Relaxed structures from a DFT study of CH2C(C)C(C)CH2 adsorbed on Ru(10-15)

They can include metastable forms and reference structures, such as a clean host or a free molecule. Learned potentials proposed many of the starting structures, and made any amorphous part.

A slab (C6H4Ru80), relaxed in rev-vdW-DF2 with the first 40 atoms held:
90
Lattice="12.5651 0 0 -1.1695 10.7792 0 0 0 22.5" pbc="T T F"
Ru 6.883 0.747 6
Ru 6.591 3.442 6
Ru 6.299 6.136 6
Ru 6.006 8.831 6
Ru 0.308 0.034 6.134
Ru 0.016 2.728 6.134
Ru -0.276 5.423 6.134
Ru -0.569 8.118 6.134
Ru 4.544 1.856 6.804
Ru 4.252 4.551 6.804
Ru 3.96 7.246 6.804
Ru 3.667 9.941 6.804
Ru 10.535 1.143 6.937
Ru 10.242 3.838 6.937
Ru 9.95 6.533 6.937
Ru 9.657 9.227 6.937
Ru 2.498 0.271 7.607
Ru 2.205 2.966 7.607
Ru 1.913 5.661 7.607
Ru 1.621 8.355 7.607
Ru 8.196 2.252 7.741
Ru 7.903 4.947 7.741
Ru 7.611 7.642 7.741
Ru 7.318 10.337 7.741
Ru 0.159 1.381 8.411
Ru -0.134 4.075 8.411
Ru -0.426 6.77 8.411
Ru -0.718 9.465 8.411
Ru 6.149 0.667 8.544
Ru 5.857 3.362 8.544
Ru 5.564 6.057 8.544
Ru 5.272 8.752 8.544
Ru 10.385 2.49 9.214
Ru 10.092 5.185 9.214
Ru 9.8 7.88 9.214
Ru 9.508 10.574 9.214
Ru 3.81 1.777 9.348
Ru 3.518 4.471 9.348
Ru 3.225 7.166 9.348
Ru 2.933 9.861 9.348
Ru 8.341 0.907 10.006
Ru 8.034 3.59 9.997
Ru 7.74 6.302 9.998
Ru 7.465 8.987 10.006
Ru 1.761 0.191 10.114
Ru 1.477 2.877 10.117
Ru 1.191 5.583 10.128
Ru 0.892 8.285 10.115
Ru 6.003 2.009 10.803
Ru 5.709 4.709 10.82
Ru 5.417 7.411 10.803
Ru 5.124 10.1 10.804
Ru 11.708 4.001 10.921
Ru 11.418 6.687 10.92
Ru 11.968 1.308 10.957
Ru 11.095 9.373 10.956
Ru 3.923 0.426 11.646
Ru 3.62 3.128 11.644
Ru 3.337 5.811 11.646
Ru 9.384 5.108 11.677
Ru 3.041 8.503 11.65
Ru 8.743 10.491 11.738
Ru 9.641 2.402 11.764
Ru 9.058 7.807 11.764
Ru 1.59 1.515 12.335
Ru 1.32 4.201 12.33
Ru 1.025 6.956 12.328
Ru 0.715 9.64 12.332
Ru 7.541 0.792 12.475
Ru 6.661 8.931 12.472
Ru 7.225 3.487 12.569
Ru 6.93 6.231 12.569
Ru 11.855 2.693 13.108
Ru 11.534 5.341 13.098
Ru 11.282 7.996 13.108
Ru 11.037 10.739 13.091
Ru 5.267 1.912 13.23
Ru 4.679 7.346 13.234
Ru 4.423 10.023 13.227
C 10.052 3.832 13.338
Ru 4.931 4.626 13.252
C 9.763 6.5 13.338
C 8.863 4.296 14.085
C 8.702 5.791 14.085
C 7.92 3.413 14.684
C 7.592 6.453 14.684
H 8.27 2.404 14.914
H 7.717 7.514 14.915
H 7.196 3.817 15.397
H 6.972 5.902 15.396

A slab (C6H4Ru80), relaxed in rev-vdW-DF2 with the first 40 atoms held:
90
Lattice="12.5651 0 0 -1.1695 10.7792 0 0 0 22.5" pbc="T T F"
Ru 6.883 0.747 6
Ru 6.591 3.442 6
Ru 6.299 6.136 6
Ru 6.006 8.831 6
Ru 0.308 0.034 6.134
Ru 0.016 2.728 6.134
Ru -0.276 5.423 6.134
Ru -0.569 8.118 6.134
Ru 4.544 1.856 6.804
Ru 4.252 4.551 6.804
Ru 3.96 7.246 6.804
Ru 3.667 9.941 6.804
Ru 10.535 1.143 6.937
Ru 10.242 3.838 6.937
Ru 9.95 6.533 6.937
Ru 9.657 9.227 6.937
Ru 2.498 0.271 7.607
Ru 2.205 2.966 7.607
Ru 1.913 5.661 7.607
Ru 1.621 8.355 7.607
Ru 8.196 2.252 7.741
Ru 7.903 4.947 7.741
Ru 7.611 7.642 7.741
Ru 7.318 10.337 7.741
Ru 0.159 1.381 8.411
Ru -0.134 4.075 8.411
Ru -0.426 6.77 8.411
Ru -0.718 9.465 8.411
Ru 6.149 0.667 8.544
Ru 5.857 3.362 8.544
Ru 5.564 6.057 8.544
Ru 5.272 8.752 8.544
Ru 10.385 2.49 9.214
Ru 10.092 5.185 9.214
Ru 9.8 7.88 9.214
Ru 9.508 10.574 9.214
Ru 3.81 1.777 9.348
Ru 3.518 4.471 9.348
Ru 3.225 7.166 9.348
Ru 2.933 9.861 9.348
Ru 8.319 0.917 10.007
Ru 8.061 3.59 10.021
Ru 7.759 6.295 10.014
Ru 7.442 8.969 9.997
Ru 1.764 0.192 10.112
Ru 1.475 2.889 10.114
Ru 1.179 5.586 10.118
Ru 0.889 8.276 10.124
Ru 6.002 2.017 10.799
Ru 5.698 4.709 10.801
Ru 5.416 7.396 10.8
Ru 5.135 10.102 10.814
Ru 11.114 9.381 10.943
Ru 11.991 1.313 10.951
Ru 11.67 3.993 10.952
Ru 11.374 6.699 10.957
Ru 3.928 0.432 11.642
Ru 3.639 3.13 11.634
Ru 3.344 5.816 11.636
Ru 3.048 8.505 11.637
Ru 9.334 5.098 11.74
Ru 8.746 10.485 11.671
Ru 9.652 2.42 11.821
Ru 9.072 7.745 11.78
Ru 1.635 1.553 12.324
Ru 1.291 4.232 12.328
Ru 0.985 6.926 12.35
Ru 0.73 9.626 12.333
Ru 7.231 3.545 12.486
Ru 6.947 6.165 12.485
Ru 7.521 0.819 12.607
Ru 6.606 8.883 12.593
Ru 12.177 0.012 13.122
Ru 11.99 2.676 13.14
Ru 11.615 5.339 13.1
C 9.442 0.963 13.244
Ru 5.305 1.943 13.237
Ru 5.004 4.627 13.239
Ru 4.71 7.316 13.239
Ru 11.38 8.11 13.162
C 8.505 9.067 13.179
Ru 4.404 10.023 13.24
C 9.296 9.689 14.24
C 10.34 0.384 14.278
C 11.307 1.223 14.937
C 10.244 8.847 14.95
H 10.992 2.28 15.094
H 9.857 7.843 15.192
H 11.895 0.84 15.775
H 10.822 9.293 15.766

A slab (C6H4Ru80), relaxed in rev-vdW-DF2 with the first 40 atoms held:
90
Lattice="12.5651 0 0 -1.1695 10.7792 0 0 0 22.5" pbc="T T F"
Ru 6.883 0.747 6
Ru 6.591 3.442 6
Ru 6.299 6.136 6
Ru 6.006 8.831 6
Ru 0.308 0.034 6.134
Ru 0.016 2.728 6.134
Ru -0.276 5.423 6.134
Ru -0.569 8.118 6.134
Ru 4.544 1.856 6.804
Ru 4.252 4.551 6.804
Ru 3.96 7.246 6.804
Ru 3.667 9.941 6.804
Ru 10.535 1.143 6.937
Ru 10.242 3.838 6.937
Ru 9.95 6.533 6.937
Ru 9.657 9.227 6.937
Ru 2.498 0.271 7.607
Ru 2.205 2.966 7.607
Ru 1.913 5.661 7.607
Ru 1.621 8.355 7.607
Ru 8.196 2.252 7.741
Ru 7.903 4.947 7.741
Ru 7.611 7.642 7.741
Ru 7.318 10.337 7.741
Ru 0.159 1.381 8.411
Ru -0.134 4.075 8.411
Ru -0.426 6.77 8.411
Ru -0.718 9.465 8.411
Ru 6.149 0.667 8.544
Ru 5.857 3.362 8.544
Ru 5.564 6.057 8.544
Ru 5.272 8.752 8.544
Ru 10.385 2.49 9.214
Ru 10.092 5.185 9.214
Ru 9.8 7.88 9.214
Ru 9.508 10.574 9.214
Ru 3.81 1.777 9.348
Ru 3.518 4.471 9.348
Ru 3.225 7.166 9.348
Ru 2.933 9.861 9.348
Ru 8.345 0.906 10.014
Ru 8.058 3.611 10.021
Ru 7.737 6.279 10.006
Ru 7.439 9.005 9.998
Ru 1.762 0.19 10.122
Ru 1.474 2.882 10.118
Ru 1.186 5.577 10.117
Ru 0.887 8.275 10.112
Ru 5.99 2.016 10.801
Ru 5.71 4.705 10.801
Ru 5.428 7.403 10.814
Ru 5.121 10.108 10.798
Ru 11.113 9.389 10.943
Ru 11.962 1.286 10.956
Ru 11.669 3.993 10.952
Ru 11.409 6.678 10.951
Ru 3.919 0.431 11.637
Ru 3.639 3.116 11.638
Ru 3.351 5.805 11.631
Ru 3.05 8.512 11.642
Ru 9.625 2.412 11.741
Ru 9.037 7.802 11.671
Ru 9.362 5.095 11.821
Ru 8.768 10.549 11.78
Ru 1.571 1.53 12.348
Ru 1.29 4.226 12.33
Ru 1.054 6.917 12.323
Ru 0.731 9.616 12.334
Ru 7.521 0.859 12.482
Ru 7.239 3.479 12.489
Ru 6.936 6.204 12.606
Ru 6.605 8.912 12.594
Ru 11.904 2.665 13.1
Ru 11.701 5.347 13.139
Ru 11.311 7.989 13.122
Ru 5.292 1.941 13.238
Ru 5.017 4.631 13.239
C 8.843 6.472 13.243
Ru 4.697 7.326 13.24
C 8.499 9.136 13.179
Ru 4.414 10.035 13.238
Ru 11.097 10.688 13.163
C 9.403 8.695 14.241
C 9.596 7.228 14.277
C 10.721 6.614 14.936
C 10.15 9.717 14.953
H 10.635 5.515 15.095
H 9.562 10.618 15.191
H 11.214 7.113 15.774
H 10.809 9.404 15.768

A slab (C6H4Ru80), relaxed in rev-vdW-DF2 with the first 40 atoms held:
90
Lattice="12.5651 0 0 -1.1695 10.7792 0 0 0 22.5" pbc="T T F"
Ru 6.883 0.747 6
Ru 6.591 3.442 6
Ru 6.299 6.136 6
Ru 6.006 8.831 6
Ru 0.308 0.034 6.134
Ru 0.016 2.728 6.134
Ru -0.276 5.423 6.134
Ru -0.569 8.118 6.134
Ru 4.544 1.856 6.804
Ru 4.252 4.551 6.804
Ru 3.96 7.246 6.804
Ru 3.667 9.941 6.804
Ru 10.535 1.143 6.937
Ru 10.242 3.838 6.937
Ru 9.95 6.533 6.937
Ru 9.657 9.227 6.937
Ru 2.498 0.271 7.607
Ru 2.205 2.966 7.607
Ru 1.913 5.661 7.607
Ru 1.621 8.355 7.607
Ru 8.196 2.252 7.741
Ru 7.903 4.947 7.741
Ru 7.611 7.642 7.741
Ru 7.318 10.337 7.741
Ru 0.159 1.381 8.411
Ru -0.134 4.075 8.411
Ru -0.426 6.77 8.411
Ru -0.718 9.465 8.411
Ru 6.149 0.667 8.544
Ru 5.857 3.362 8.544
Ru 5.564 6.057 8.544
Ru 5.272 8.752 8.544
Ru 10.385 2.49 9.214
Ru 10.092 5.185 9.214
Ru 9.8 7.88 9.214
Ru 9.508 10.574 9.214
Ru 3.81 1.777 9.348
Ru 3.518 4.471 9.348
Ru 3.225 7.166 9.348
Ru 2.933 9.861 9.348
Ru 8.319 0.911 9.989
Ru 8.054 3.597 10.017
Ru 7.767 6.301 10.019
Ru 7.453 8.982 10.012
Ru 1.767 0.191 10.12
Ru 1.473 2.888 10.119
Ru 1.176 5.574 10.118
Ru 0.896 8.268 10.122
Ru 6.005 2.013 10.801
Ru 5.702 4.718 10.801
Ru 5.411 7.393 10.797
Ru 5.128 10.107 10.809
Ru 12.014 1.316 10.923
Ru 11.122 9.393 10.91
Ru 11.667 3.982 10.975
Ru 11.383 6.688 10.95
Ru 3.925 0.422 11.636
Ru 3.634 3.129 11.639
Ru 3.338 5.808 11.636
Ru 3.049 8.505 11.641
Ru 9.336 5.094 11.739
Ru 8.777 10.43 11.72
Ru 9.647 2.446 11.757
Ru 9.005 7.816 11.844
Ru 1.633 1.566 12.328
Ru 1.018 6.901 12.321
Ru 0.744 9.595 12.328
Ru 1.263 4.223 12.359
Ru 7.228 3.548 12.482
Ru 6.955 6.203 12.484
Ru 6.621 8.867 12.495
Ru 7.498 0.812 12.594
Ru 11.608 5.385 13.109
Ru 11.261 8.043 13.09
Ru 11.087 10.704 13.123
C 9.414 0.993 13.163
Ru 5.301 1.943 13.234
Ru 11.949 2.622 13.164
Ru 5.006 4.633 13.236
Ru 4.706 7.316 13.232
Ru 4.407 10.02 13.239
C 9.489 9.296 13.385
C 10.324 0.841 14.292
C 9.637 10.241 14.536
C 10.807 2.047 14.939
H 10.061 2.845 15.037
C 10.842 10.042 15.287
H 11.144 9.018 15.531
H 11.45 1.93 15.819
H 12.376 0.023 15.98

A slab (C6H4Ru80), relaxed in rev-vdW-DF2 with the first 40 atoms held:
90
Lattice="12.5651 0 0 -1.1695 10.7792 0 0 0 22.5" pbc="T T F"
Ru 6.883 0.747 6
Ru 6.591 3.442 6
Ru 6.299 6.136 6
Ru 6.006 8.831 6
Ru 0.308 0.034 6.134
Ru 0.016 2.728 6.134
Ru -0.276 5.423 6.134
Ru -0.569 8.118 6.134
Ru 4.544 1.856 6.804
Ru 4.252 4.551 6.804
Ru 3.96 7.246 6.804
Ru 3.667 9.941 6.804
Ru 10.535 1.143 6.937
Ru 10.242 3.838 6.937
Ru 9.95 6.533 6.937
Ru 9.657 9.227 6.937
Ru 2.498 0.271 7.607
Ru 2.205 2.966 7.607
Ru 1.913 5.661 7.607
Ru 1.621 8.355 7.607
Ru 8.196 2.252 7.741
Ru 7.903 4.947 7.741
Ru 7.611 7.642 7.741
Ru 7.318 10.337 7.741
Ru 0.159 1.381 8.411
Ru -0.134 4.075 8.411
Ru -0.426 6.77 8.411
Ru -0.718 9.465 8.411
Ru 6.149 0.667 8.544
Ru 5.857 3.362 8.544
Ru 5.564 6.057 8.544
Ru 5.272 8.752 8.544
Ru 10.385 2.49 9.214
Ru 10.092 5.185 9.214
Ru 9.8 7.88 9.214
Ru 9.508 10.574 9.214
Ru 3.81 1.777 9.348
Ru 3.518 4.471 9.348
Ru 3.225 7.166 9.348
Ru 2.933 9.861 9.348
Ru 8.342 0.905 10.015
Ru 8.048 3.599 10.032
Ru 7.732 6.292 9.996
Ru 7.463 8.99 10.031
Ru 1.778 0.194 10.111
Ru 1.483 2.885 10.111
Ru 1.182 5.584 10.113
Ru 0.89 8.273 10.115
Ru 5.993 2.005 10.78
Ru 5.701 4.686 10.781
Ru 5.403 7.427 10.781
Ru 5.113 10.106 10.779
Ru 11.975 1.299 10.935
Ru 11.677 4.009 10.957
Ru 11.394 6.69 10.963
Ru 11.096 9.368 10.958
Ru 3.646 3.109 11.635
Ru 3.345 5.814 11.628
Ru 3.054 8.523 11.635
Ru 3.945 0.433 11.663
Ru 9.654 2.38 11.73
Ru 9.085 7.814 11.749
Ru 8.769 10.524 11.729
Ru 9.38 5.095 11.75
Ru 1.583 1.535 12.319
Ru 1.298 4.232 12.328
Ru 0.718 9.62 12.328
Ru 1.02 6.925 12.358
Ru 7.564 0.821 12.461
Ru 7.305 3.548 12.587
Ru 6.89 6.204 12.639
Ru 6.726 8.885 12.587
Ru 11.92 2.633 13.096
Ru 11.697 5.322 13.148
Ru 11.396 8.091 13.148
Ru 11.038 10.764 13.097
Ru 5.346 1.949 13.231
Ru 4.954 4.626 13.238
Ru 4.658 7.324 13.238
Ru 4.464 10.025 13.226
C 8.28 5.051 13.534
C 8 7.627 13.535
C 9.371 5.718 14.196
C 9.21 7.21 14.195
C 10.466 5.044 14.868
C 10.135 8.103 14.867
H 10.271 3.99 15.105
H 9.718 9.092 15.101
H 10.962 5.585 15.685
H 10.732 7.683 15.687
